Relaxed structures: amorphous SiO2/HfO2 with an oxide layer of 75% Nb and 25% V

Each slab has the added oxide between SiO2 below and HfO2 above. Learned potentials melted, quenched and relaxed it. DFT then relaxed only its middle, for up to 12 steps.

A slab (Hf24Nb6O116Si24V2), relaxed in r2SCAN:
172
Lattice="10.5 0 0 0 10.5 0 0 0 30" pbc="T T F"
O 9.453 3.037 5.34
O 6.88 1.986 5.351
O 0.9 5.006 5.444
O 8.8 5.603 5.565
O 7.811 8.13 5.586
O 8.746 0.333 5.724
O 3.539 5.602 5.742
O 6.226 5.941 5.844
Si 8.409 1.913 5.926
O 4.389 0.881 6.003
O 4.967 3.49 6.049
Si 9.922 4.499 5.96
O 1.839 7.519 5.955
Si 2.026 5.938 6.208
Si 7.684 6.596 6.187
Si 5.539 1.998 6.273
O 10.185 8.838 6.273
Si 8.664 9.329 6.334
O 2.057 10.131 6.255
Si 4.941 5.082 6.36
Si 1.22 8.806 6.697
Si 3.386 0.126 7.044
O 8.416 2.32 7.498
O 10.035 4.465 7.589
O 3.985 9.291 7.73
O 5.978 1.661 7.819
O 1.813 5.718 7.808
O 7.998 6.759 7.801
O 8.048 9.364 7.854
O 4.933 5.23 7.964
O 3.024 1.074 8.288
O 1.264 8.725 8.319
O 1.68 3.224 8.386
Si 0.859 4.606 8.503
O 5.887 7.891 8.513
Si 7.259 2.281 8.613
Si 7.469 8.053 8.653
Si 4.512 8.521 9.031
Si 2.832 2.403 9.167
O 6.785 3.722 9.191
O 4.22 3.177 9.339
Si 5.295 4.362 9.262
O 9.892 10.144 9.401
O 3.555 7.3 9.528
Si 0.721 9.277 9.748
O 7.82 1.389 9.819
O 0.423 4.939 10.014
O 7.945 8.062 10.178
Si 9.098 0.628 10.422
O 4.811 9.413 10.377
O 5.143 5.363 10.518
O 2.359 2.17 10.685
O 1.644 10.262 10.659
Si 3.879 6.339 10.812
O 0.428 8.076 10.798
O 10.24 1.625 10.969
O 2.645 5.413 11.245
Si 1.286 1.193 11.388
Si 1.089 5.049 11.48
O 8.508 10.227 11.626
Si 7.987 8.699 11.671
Si 4.986 8.806 11.881
O 4.285 7.352 11.994
O 0.869 3.713 12.345
Si 0.084 7.68 12.342
O 6.526 8.633 12.302
O 0.375 6.117 12.422
O 9 7.873 12.595
O 1.307 1.257 12.99
O 4.349 9.752 13.012
O 0.9 8.384 13.548
Nb 0.389 2.831 13.953
O 9.366 1.785 14.507
Si 4.044 9.328 14.535
O 3.377 7.877 14.741
O 10.435 4.338 14.873
O 2.746 10.268 14.933
O 8.098 9.922 15.02
O 1.575 2.436 15.397
Nb 1.32 8.32 15.443
V 9.323 0.403 15.588
O 4.239 2.271 15.578
O 5.419 6.446 15.644
O 5.222 9.628 15.568
O 1.735 6.294 15.668
O 0.308 10.141 15.694
V 2.822 1.332 15.752
O 8.438 5.671 15.92
O 10.291 7.677 16.222
Hf 10.413 5.654 16.476
Hf 3.62 6.612 16.487
O 6.402 4.164 16.561
Nb 6.922 6.276 16.713
Hf 6.812 9.903 16.676
O 7.328 8.048 16.981
O 6.191 1.366 17.101
Nb 5.245 2.973 17.148
O 2.48 8.325 17.073
O 8.678 0.6 17.203
O 2.668 0.964 17.33
O 3.766 4.654 17.283
O 1.147 4.375 17.504
O 4.405 7.077 18.349
O 9.612 5.738 18.492
O 6.741 5.931 18.648
O 3.96 2.645 18.767
Nb 2.45 4.313 18.756
O 6.774 10.003 18.785
O 9.11 2.907 18.91
Hf 7.767 1.282 19.045
O 1.536 2.529 19.045
O 6.536 3.041 18.951
O 1.875 6.292 19.006
O 3.999 9.966 19
O 1.472 9.897 19.082
Hf 2.791 8.2 19.155
Nb 2.745 0.947 19.43
Hf 8.123 4.589 19.365
O 9.382 0.808 20.21
O 4.159 4.764 20.177
Hf 5.405 6.468 20.226
O 9.557 7.99 20.153
Hf 0.171 6.319 20.278
Hf 0.044 2.767 20.412
Hf 5.518 9.725 20.398
Hf 5.189 3.029 20.486
Hf 0.022 9.636 20.47
O 1.437 4.414 20.672
O 4.172 8.06 20.653
O 6.657 1.135 20.806
O 4.05 1.209 20.781
O 9.445 4.626 20.833
O 6.649 8.064 20.844
O 1.396 1.056 20.928
O 6.663 4.631 20.904
O 1.48 8.038 20.866
O 0.28 2.815 22.506
O 5.531 2.819 22.515
O 0.279 6.318 22.506
O 5.531 6.319 22.513
O 0.281 9.819 22.51
O 5.532 9.822 22.514
O 2.811 2.821 22.701
O 8.06 2.822 22.708
O 2.81 6.319 22.706
O 8.06 6.323 22.713
O 2.812 9.818 22.705
O 8.062 9.824 22.708
Hf 1.697 1.069 22.987
Hf 6.946 1.072 22.997
Hf 1.698 4.568 22.988
Hf 6.948 4.572 22.998
Hf 1.698 8.069 22.99
Hf 6.949 8.073 22.996
Hf 4.282 2.819 24.097
Hf 9.536 2.819 24.095
Hf 4.285 6.318 24.098
Hf 9.538 6.319 24.098
Hf 4.284 9.819 24.097
Hf 9.536 9.821 24.097
O 0.334 1.07 24.466
O 3.139 1.072 24.513
O 5.582 1.069 24.474
O 8.391 1.073 24.522
O 0.334 4.567 24.463
O 3.139 4.569 24.519
O 5.583 4.571 24.473
O 8.393 4.57 24.524
O 0.334 8.064 24.466
O 3.14 8.07 24.52
O 5.582 8.069 24.47
O 8.392 8.075 24.523

A slab (Hf24Nb6O116Si24V2), relaxed in r2SCAN:
172
Lattice="10.5 0 0 0 10.5 0 0 0 30" pbc="T T F"
O 8.882 0.385 5.02
O 0.942 1.291 5.113
O 3.593 0.827 5.247
O 0.524 9.231 5.242
O 6.196 0.616 5.332
O 0.556 6.672 5.474
Si 10.387 0.167 5.6
O 7.774 2.646 5.813
O 2.601 3.229 5.755
Si 7.65 1.052 5.865
Si 2.325 1.642 5.856
O 9.667 4.363 5.971
O 2.803 8.039 5.979
Si 1.197 8.036 6.095
Si 4.857 0.524 6.23
O 7.023 5.058 6.236
O 5.389 7.23 6.162
Si 0.125 5.529 6.54
Si 8.195 3.984 6.592
O 4.294 5.002 6.567
Si 5.708 5.776 6.823
Si 4.173 8.086 6.839
O 4.696 9.592 6.932
Si 2.924 4.26 6.97
O 10.269 0.291 7.21
O 1.544 5.079 7.2
O 7.701 0.554 7.417
O 2.305 1.253 7.459
O 4.858 1.587 7.488
O 9.619 6.216 7.634
O 0.794 8.129 7.692
O 8.791 8.791 8.114
Si 8.999 10.402 8.12
O 8.339 3.732 8.188
O 3.883 7.493 8.333
Si 3.509 1.893 8.366
O 3.242 3.494 8.375
O 5.988 5.991 8.411
Si 9.894 7.629 8.371
Si 5.171 7.066 9.302
O 9.08 0.43 9.65
O 6.122 8.311 9.727
Si 8.551 3.91 9.762
O 3.484 1.339 9.858
O 10.027 7.18 9.932
O 10.153 4.301 9.987
O 7.869 2.623 10.447
O 8.11 5.33 10.519
O 6.658 0.178 10.729
Si 9.712 5.758 10.667
O 4.737 6.37 10.694
Si 8.047 1.038 10.762
O 4.536 3.658 10.813
Si 6.114 9.182 11.105
Si 2.849 1.295 11.317
O 2.363 5.278 11.393
V 4.096 4.987 11.536
O 2.164 10.295 11.476
O 4.537 9.02 11.567
O 1.96 2.504 11.845
O 10.359 5.839 12.142
O 8.665 0.964 12.242
O 6.943 8.612 12.356
Si 3.425 9.796 12.391
O 4.03 0.892 12.467
Si 1.383 5.645 12.653
O 4.516 4.783 13.261
O 1.884 7.026 13.328
Si 1.489 2.81 13.403
O 10.408 2.556 13.458
Si 9.085 1.655 13.646
O 1.593 4.408 13.679
O 3.033 9.434 13.9
O 6.306 6.692 14.224
Nb 6.751 8.473 14.315
O 2.47 1.935 14.352
O 7.894 2.46 14.365
O 8.67 8.555 14.417
O 5.525 9.993 14.393
O 9.599 0.472 14.595
Nb 4.188 0.995 14.727
O 5.25 2.449 14.925
Nb 4.996 5.35 14.992
Nb 2.365 7.847 15.011
O 4.039 7.014 15.171
Si 9.641 9.529 15.243
O 0.713 9.091 15.418
O 1.394 6.44 15.832
Hf 6.99 2.674 16.12
O 6.547 4.773 16.058
O 3.865 4.642 16.293
O 6.812 8.257 16.33
O 3.75 0.672 16.476
O 6.774 0.68 16.525
O 9.165 6.13 16.57
O 9.23 9.658 16.81
O 8.895 2.67 16.877
O 2.763 8.504 16.86
O 0.77 1.153 17.087
O 0.757 4.067 17.075
Nb 0.311 6.04 17.314
V 10.475 2.607 17.46
Hf 1.01 9.632 17.519
Hf 7.365 6.326 17.565
Nb 7.337 9.801 17.65
O 5.437 2.754 17.916
O 0.354 7.816 18.018
O 5.328 6.358 18.122
Hf 4.177 4.412 18.277
Hf 4.314 1.082 18.396
Hf 4.066 7.964 18.387
O 5.389 9.642 18.373
O 2.943 2.72 18.616
O 2.753 6.12 18.58
O 8.011 7.953 18.642
O 7.931 4.827 18.679
O 8.101 0.522 18.789
O 2.664 9.992 18.778
O 10.338 2.668 19.205
O 0.102 5.759 19.296
O 0.114 9.859 19.438
Hf 9.228 4.453 20.167
Hf 9.479 7.985 20.157
Hf 9.452 0.932 20.283
O 3.92 1.062 20.432
O 3.84 4.479 20.385
O 3.696 8.011 20.351
Hf 2.089 6.069 20.497
Hf 2.303 2.69 20.569
O 8.281 2.656 20.686
Hf 2.015 9.7 20.651
O 8.411 6.278 20.752
O 1.062 7.861 20.784
O 8.426 9.639 20.785
O 1.154 1.061 20.941
O 1.212 4.306 20.95
O 5.725 2.729 21.83
O 5.71 6.232 21.796
O 5.707 9.705 21.815
O 9.158 0.959 22.311
O 9.136 4.437 22.278
O 3.201 6.229 22.328
Hf 4.76 7.962 22.344
O 9.218 7.956 22.304
Hf 4.806 0.974 22.364
O 3.273 2.721 22.379
Hf 4.784 4.478 22.35
O 3.204 9.708 22.355
Hf 7.666 2.714 22.654
Hf 7.665 6.218 22.653
Hf 7.666 9.715 22.657
O 6.776 0.965 23.279
O 0.751 2.705 23.31
O 6.777 4.466 23.271
O 0.75 6.211 23.312
O 6.775 7.965 23.28
O 0.75 9.709 23.321
Hf 10.188 0.963 24.026
Hf 10.189 4.464 24.013
Hf 10.188 7.964 24.022
O 3.828 0.961 24.199
Hf 2.501 2.71 24.246
O 3.83 4.465 24.198
Hf 2.502 6.212 24.248
O 3.832 7.964 24.21
Hf 2.503 9.709 24.252
O 8.973 2.713 24.373
O 8.972 6.207 24.369
O 8.971 9.709 24.379
O 1.462 0.964 25.095
O 1.463 4.458 25.086
O 1.461 7.958 25.093

A slab (Hf24Nb6O116Si24V2), relaxed in r2SCAN:
172
Lattice="10.5 0 0 0 10.5 0 0 0 30" pbc="T T F"
O 8.595 2.858 5.373
O 0.786 3.398 5.549
O 10.207 0.818 5.637
O 5.875 2.416 5.694
O 2.65 5.409 5.711
O 3.262 2.797 5.848
O 3.583 8.041 5.921
O 1.741 9.798 5.913
Si 10.053 2.413 5.975
O 4.184 0.282 6.133
Si 7.246 3.088 6.274
Si 2.167 3.931 6.252
O 9.866 8.601 6.331
Si 4.482 1.883 6.378
Si 0.245 10.005 6.447
O 5.073 6.066 6.485
Si 3.532 6.531 6.525
O 7.477 7.368 6.523
Si 3.209 9.513 6.509
O 7.181 4.684 6.556
Si 6.567 6.095 7.06
Si 8.673 8.107 7.355
O 10.048 2.59 7.585
O 7.49 2.323 7.683
O 2.063 4.099 7.887
O 4.572 2.184 7.967
O 2.935 6.519 8.046
O 0.291 10.341 8.037
O 3.147 9.309 8.111
O 8.343 9.506 8.15
Si 8.811 2.454 8.605
O 8.938 7.068 8.624
O 6.499 6.269 8.681
Si 2.335 5.307 8.957
Si 9.527 10.202 9.047
O 8.986 1.131 9.524
Si 4.752 1.875 9.541
Si 3.117 10.051 9.524
O 2.034 0.78 9.568
O 8.844 3.677 9.644
Si 7.674 6.819 9.654
O 4.578 0.266 9.752
O 0.991 5.349 9.855
O 3.595 5.277 9.99
O 6.049 2.489 10.292
O 9.932 9.264 10.313
O 3.581 2.623 10.395
O 7.14 8.076 10.532
Si 2.253 1.811 10.806
O 8.038 5.782 10.798
O 2.691 9.091 10.77
O 1.068 2.868 10.937
Si 8.628 4.335 11.098
Si 0.984 4.462 11.233
Si 3.76 5.404 11.592
Si 6.007 3.179 11.787
O 5.067 4.505 11.939
O 10.02 4.572 11.922
Si 9.919 8.9 11.906
O 7.58 3.532 12.021
O 2.548 0.856 12.079
O 2.238 5.016 12.091
Si 7.098 8.409 12.127
O 4.145 6.848 12.225
Si 2.243 9.778 12.209
O 10.196 7.368 12.39
O 8.419 9.315 12.44
O 5.644 9.029 12.507
O 0.665 9.712 12.547
O 5.465 2.213 12.964
O 7.142 7.103 13.114
Si 4.448 8.124 13.172
O 3.153 9.073 13.339
O 2.801 2.964 13.368
V 4.139 2.626 14.117
Nb 0.269 6.641 14.148
O 1.97 6.562 14.193
O 7.167 4.57 14.549
O 4.965 7.637 14.688
O 10.177 4.893 14.911
Nb 6.8 6.406 14.867
O 3.769 1.271 15.111
O 8.928 2.111 15.133
O 4.439 4.165 15.068
O 0.055 8.075 15.296
O 6.378 0.927 15.502
Nb 8.688 3.916 15.483
O 8.396 6.779 15.571
V 7.965 0.782 15.979
O 8.504 9.693 15.996
O 6.075 6.449 16.656
Nb 4.406 7.893 16.71
O 3.292 9.337 16.657
Hf 4.627 0.635 16.792
O 2.506 3.158 16.866
Nb 3.993 4.197 16.91
O 3.502 6.245 16.888
Nb 9.608 8.086 17.006
O 5.774 9.435 16.973
O 5.156 2.659 17.207
O 8.019 3.968 17.179
O 7.943 1.303 17.587
O 0.071 6.685 17.694
O 0.117 9.312 17.832
O 7.93 7.887 18.227
O 3.185 0.908 18.418
O 5.51 4.601 18.533
O 0.563 1.178 18.644
O 0.446 4.256 18.639
Hf 6.892 2.828 18.689
Hf 6.708 6.277 18.734
O 5.149 7.804 18.66
O 5.805 0.895 18.757
O 2.978 4.59 18.759
Hf 1.795 2.745 18.853
O 2.392 7.969 18.942
Hf 6.797 9.561 18.888
Hf 1.566 6.105 19.023
Hf 1.727 9.908 18.96
O 8.043 5.153 19.555
O 8.339 10.223 19.794
O 8.535 2.604 19.867
Hf 4.399 1.004 20.245
Hf 9.771 0.95 20.227
Hf 9.711 4.346 20.235
O 3.239 2.681 20.341
Hf 4.351 4.53 20.3
Hf 4.037 7.955 20.369
O 3.24 9.845 20.446
O 5.794 2.806 20.546
O 0.434 6.004 20.614
O 3.131 6.171 20.603
O 5.733 6.251 20.605
O 5.744 9.552 20.615
O 0.635 9.942 20.62
O 0.541 2.724 20.712
O 4.615 0.961 22.34
O 9.866 0.967 22.334
O 4.612 4.465 22.337
O 9.861 4.466 22.335
O 4.614 7.965 22.34
O 9.864 7.958 22.337
O 1.891 0.96 22.536
O 7.143 0.961 22.526
O 1.889 4.461 22.54
O 7.139 4.461 22.528
O 1.891 7.955 22.538
O 7.141 7.962 22.528
Hf 0.777 2.71 22.821
Hf 6.025 2.71 22.818
Hf 0.775 6.208 22.827
Hf 6.025 6.211 22.817
Hf 0.778 9.708 22.821
Hf 6.025 9.711 22.822
Hf 3.362 0.958 23.925
Hf 8.612 0.961 23.917
Hf 3.363 4.459 23.926
Hf 8.609 4.46 23.919
Hf 3.363 7.957 23.927
Hf 8.61 7.96 23.919
O 4.656 2.71 24.291
O 7.462 2.711 24.345
O 9.903 2.713 24.29
O 4.659 6.211 24.294
O 7.463 6.211 24.343
O 9.904 6.21 24.299
O 4.656 9.713 24.297
O 7.464 9.711 24.345
O 9.904 9.714 24.288
O 2.214 2.709 24.352
O 2.216 6.208 24.358
O 2.214 9.707 24.35

A slab (Hf24Nb6O116Si24V2), relaxed in r2SCAN:
172
Lattice="10.5 0 0 0 10.5 0 0 0 30" pbc="T T F"
O 2.804 2.815 5.377
O 8.186 3.61 5.359
O 5.684 2.677 5.525
O 4.209 0.537 5.588
O 9.304 6.249 5.615
O 7.726 0.898 5.743
O 0.268 4.088 5.698
O 0.856 7.983 5.8
Si 4.201 2.12 5.95
Si 7.235 2.443 6.033
Si 9.264 4.665 6.032
O 8.827 8.846 6.041
O 6.186 9.282 6.021
O 3.549 8.567 6.108
Si 1.425 3.113 6.269
Si 9.853 7.605 6.351
Si 4.667 9.713 6.409
Si 7.643 9.903 6.434
O 0.707 1.694 6.663
Si 2.077 8.446 6.784
O 1.689 9.894 7.388
O 4.124 2.274 7.556
O 8.797 4.752 7.586
O 7.365 2.613 7.655
O 1.978 3.761 7.654
Si 0.971 0.713 7.946
O 2.145 7.383 8.016
O 10.065 7.369 7.978
O 4.688 10.034 7.998
O 7.71 10.076 8.045
Si 2.926 2.761 8.523
Si 7.881 3.848 8.573
O 10.11 0.345 8.708
O 6.548 4.815 8.801
O 1.993 1.491 8.953
Si 0.854 7.152 8.981
O 5.257 7.333 8.963
Si 8.613 0.148 9.254
Si 4.859 8.929 9.269
O 0.515 5.693 9.624
Si 5.925 6.013 9.72
O 3.48 3.368 9.871
O 8.833 4 9.929
O 3.409 9.073 9.931
O 7.937 1.481 9.956
O 0.939 8.202 10.18
O 5.944 9.372 10.393
O 8.57 9.539 10.428
Si 10.01 4.93 10.66
O 4.91 5.264 10.73
O 7.081 6.563 10.691
Si 2.143 8.991 10.907
O 5.8 2.679 10.98
Si 4.529 3.72 11.041
O 1.521 10.43 11.248
Si 7.147 1.865 11.345
Si 7.242 9.467 11.354
O 0.433 3.95 11.568
O 9.333 6.048 11.674
O 7.01 0.403 12.128
O 2.312 5.623 12.095
Si 7.891 6.671 12.078
O 2.634 8.247 12.231
O 3.751 3.596 12.444
O 7.566 8.278 12.422
O 7.974 2.707 12.45
Si 1.038 0.669 12.589
O 9.914 0.91 12.612
V 1.922 3.905 12.605
O 1.749 2.111 12.719
Si 2.899 6.851 12.965
O 4.47 6.779 13.358
O 7.379 6.048 13.496
Nb 8.74 1.667 13.899
O 1.501 10.356 13.883
O 1.523 4.237 14.202
O 2.045 6.853 14.345
Hf 5.899 7.176 14.598
O 5.842 9.198 14.695
O 8.4 0.004 14.803
O 6.646 1.801 14.777
O 8.793 3.348 14.961
O 10.442 1.698 15.089
O 9.867 5.9 15.109
O 3.603 2.119 15.237
Hf 2.003 0.965 15.438
O 6.111 4.799 15.405
Nb 8.101 5.158 15.535
Nb 1.169 5.752 15.604
Nb 6.745 10.448 15.709
Hf 5.259 2.807 15.882
O 7.551 6.957 16.01
O 3.277 4.934 16.168
O 4.66 7.226 16.281
O 2.661 9.832 16.268
Nb 9.903 2.674 16.721
O 5.658 1.085 16.936
O 1.487 7.031 16.868
O 0.568 4.388 17.062
V 4.468 5.585 17.1
O 7.155 9.291 17.134
O 1.13 1.715 17.183
O 8.585 4.437 17.172
Hf 2.997 8.359 17.41
O 8.512 1.722 17.453
O 5.248 4.089 17.683
Nb 7.727 7.681 18.032
O 6.521 6.169 18.267
O 3.609 6.285 18.421
O 9.465 6.703 18.401
O 3.65 2.085 18.51
O 9.402 9.009 18.61
O 4.078 9.575 18.643
O 10.19 2.79 18.872
O 1.52 8.668 18.936
Hf 5.18 0.904 19.018
Hf 10.277 4.86 18.959
Hf 1.806 2.222 19.118
Si 0.041 7.851 19.271
O 7.154 0.375 19.498
O 6.347 2.654 19.469
Hf 6.279 4.606 19.529
Hf 8.344 2.107 19.607
O 0.923 6.434 19.712
O 7.09 8.168 19.675
O 1.644 4.142 19.849
O 8.389 4.286 19.916
O 1.637 0.657 20.192
Hf 2.865 5.861 20.353
Hf 2.899 9.633 20.365
Hf 8.414 9.564 20.363
O 4.581 4.714 20.603
O 4.373 0.508 20.791
O 9.367 0.815 20.752
O 3.613 7.704 20.757
O 9.851 8.058 20.78
O 2.983 2.513 22.435
O 8.234 2.521 22.438
O 2.989 6.019 22.434
O 8.237 6.017 22.439
O 2.987 9.524 22.438
O 8.238 9.518 22.439
O 0.262 2.518 22.634
O 5.512 2.516 22.632
O 0.264 6.017 22.628
O 5.514 6.019 22.635
O 0.264 9.517 22.636
O 5.516 9.518 22.629
Hf 4.397 0.766 22.922
Hf 9.65 0.767 22.922
Hf 4.401 4.267 22.918
Hf 9.648 4.268 22.922
Hf 4.402 7.769 22.92
Hf 9.65 7.766 22.922
Hf 1.735 2.516 24.021
Hf 6.983 2.516 24.022
Hf 1.736 6.016 24.017
Hf 6.987 6.017 24.025
Hf 1.736 9.517 24.023
Hf 6.985 9.517 24.022
O 0.587 0.768 24.449
O 3.029 0.769 24.398
O 5.836 0.767 24.448
O 8.277 0.77 24.393
O 0.589 4.27 24.447
O 3.03 4.266 24.388
O 5.838 4.267 24.447
O 8.28 4.269 24.397
O 0.589 7.764 24.448
O 3.03 7.769 24.389
O 5.839 7.771 24.45
O 8.28 7.767 24.395

A slab (Hf24Nb6O116Si24V2), relaxed in r2SCAN:
172
Lattice="10.5 0 0 0 10.5 0 0 0 30" pbc="T T F"
O 7.322 1.73 5.304
O 6.641 9.567 5.383
O 9.236 10.458 5.412
O 0.609 8.67 5.528
O 7.77 4.581 5.621
O 7.495 7.1 5.569
O 1.306 0.767 5.772
O 10.034 6.24 5.835
Si 7.697 0.242 5.856
O 2.22 6.694 6.029
O 4.83 7.526 5.971
Si 6.352 8.117 6.115
Si 0.179 10.134 6.067
O 3.028 2.708 6.242
Si 7.357 3.101 6.21
Si 8.454 5.959 6.212
O 4.219 4.967 6.332
Si 0.727 7.261 6.329
Si 3.73 6.478 6.596
O 5.844 3.1 6.827
Si 1.938 1.7 6.944
Si 4.263 3.494 6.998
O 8.655 2.882 7.139
O 7.672 0.173 7.49
O 0.671 2.4 7.745
O 6.643 8.289 7.698
O 0.143 10.117 7.697
O 8.443 6.073 7.845
O 0.541 7.594 7.93
O 2.887 0.908 8.031
O 3.634 6.554 8.193
Si 9.725 2.888 8.326
Si 7.491 9.409 8.499
O 3.903 3.24 8.591
Si 0.024 8.908 8.778
O 10.012 4.357 8.961
O 8.915 8.813 8.995
Si 3.623 1.744 9.183
Si 9.13 5.728 9.317
O 4.181 8.832 9.304
O 4.941 0.889 9.541
Si 3.873 7.247 9.608
O 9.229 2.039 9.69
O 6.76 9.726 9.856
Si 5.171 9.877 10.03
O 5.223 6.54 10.145
O 10.19 6.633 10.196
O 0.836 9.071 10.151
O 7.8 5.719 10.305
O 2.745 1.779 10.518
O 2.577 7.065 10.572
Si 6.411 6.034 11.105
Si 8.962 2.029 11.306
Nb 0.902 7.619 11.415
O 5.067 9.517 11.579
O 7.468 2.483 11.726
O 5.963 4.644 11.78
O 9.223 0.561 11.96
Si 3.34 1.815 12.019
O 4.902 2.225 12.026
O 9.953 3.14 12.069
O 6.432 7.194 12.269
O 9.845 8.489 12.34
Si 6.162 3.166 12.391
O 0.737 5.614 12.434
O 2.472 3.027 12.635
O 3.143 0.393 12.725
Si 5.928 8.689 12.68
O 2.092 8.474 12.797
Si 8.929 9.726 12.859
O 7.318 9.468 12.984
V 10.339 4.433 13.179
O 8.923 5.412 13.451
Si 3.202 9.449 13.475
O 4.685 8.738 13.768
O 6.191 3.356 14.012
Si 2.705 3.791 14.021
O 3.67 5.123 14.001
O 1.159 4.021 14.51
O 9.329 9.984 14.457
O 3.646 2.926 14.999
O 9.405 3.646 15.011
O 2.781 9.939 14.991
Nb 5.028 4.391 15.188
Nb 8.608 5.354 15.41
O 9.45 7.117 15.466
O 6.82 5.355 15.61
O 6.466 8.162 15.968
Nb 9.634 8.891 15.969
O 4.368 6.32 16.308
O 1.31 1.476 16.395
Hf 0.265 3.26 16.543
O 0.815 9.18 16.596
Nb 2.359 0.007 16.697
V 5.216 7.737 16.859
O 4.8 4.035 16.965
O 1.718 4.661 17.024
O 4 8.959 17.143
O 9.411 4.954 17.158
O 3.718 1.28 17.393
O 9.394 2.082 17.413
O 8.68 8.989 17.542
Hf 3.327 5.146 17.854
O 5.607 7.481 18.652
O 2.291 10.008 18.72
O 5.724 2.786 18.913
O 0.418 3.449 19.01
O 3.004 6.848 19.001
Nb 4.162 1.806 19.089
O 3.199 3.554 19.136
O 0.246 6.973 19.063
Hf 9.661 5.203 19.176
O 5.046 10.454 19.248
Hf 9.449 1.884 19.325
Hf 3.845 8.716 19.285
O 10.173 10.425 19.318
Hf 9.369 8.492 19.401
O 8.225 6.585 19.56
O 8.401 3.744 19.829
O 7.737 1.345 20.267
O 2.674 1.529 20.465
Hf 6.513 7.023 20.471
O 7.708 8.867 20.469
Hf 6.633 3.285 20.586
Hf 1.699 3.44 20.641
Hf 1.309 10.388 20.556
Hf 1.609 6.835 20.65
Hf 6.435 10.42 20.673
O 5.821 5.157 20.887
O 2.564 8.696 20.857
O 0.081 5.18 21.036
O 2.599 5.17 21.018
O 5.221 8.576 21.039
O 0.193 1.741 21.074
O 5.306 1.703 21.142
O 0.054 8.625 21.1
O 1.259 3.406 22.734
O 6.507 3.411 22.727
O 1.26 6.911 22.733
O 6.508 6.907 22.725
O 1.26 10.408 22.737
O 6.509 10.408 22.727
O 3.978 3.408 22.919
O 9.233 3.41 22.926
O 3.982 6.909 22.926
O 9.231 6.912 22.921
O 3.981 10.411 22.919
O 9.234 10.409 22.927
Hf 5.098 1.66 23.206
Hf 10.35 1.66 23.218
Hf 5.095 5.158 23.208
Hf 10.345 5.162 23.212
Hf 5.098 8.661 23.206
Hf 10.35 8.659 23.217
Hf 2.511 3.407 24.316
Hf 7.759 3.408 24.313
Hf 2.511 6.909 24.317
Hf 7.759 6.908 24.311
Hf 2.516 10.408 24.318
Hf 7.762 10.407 24.313
O 1.217 1.66 24.694
O 3.661 1.659 24.735
O 6.465 1.661 24.68
O 8.906 1.659 24.739
O 1.214 5.163 24.685
O 3.656 5.155 24.737
O 6.461 5.159 24.683
O 8.904 5.161 24.736
O 1.22 8.658 24.692
O 3.662 8.662 24.736
O 6.466 8.66 24.681
O 8.908 8.657 24.74
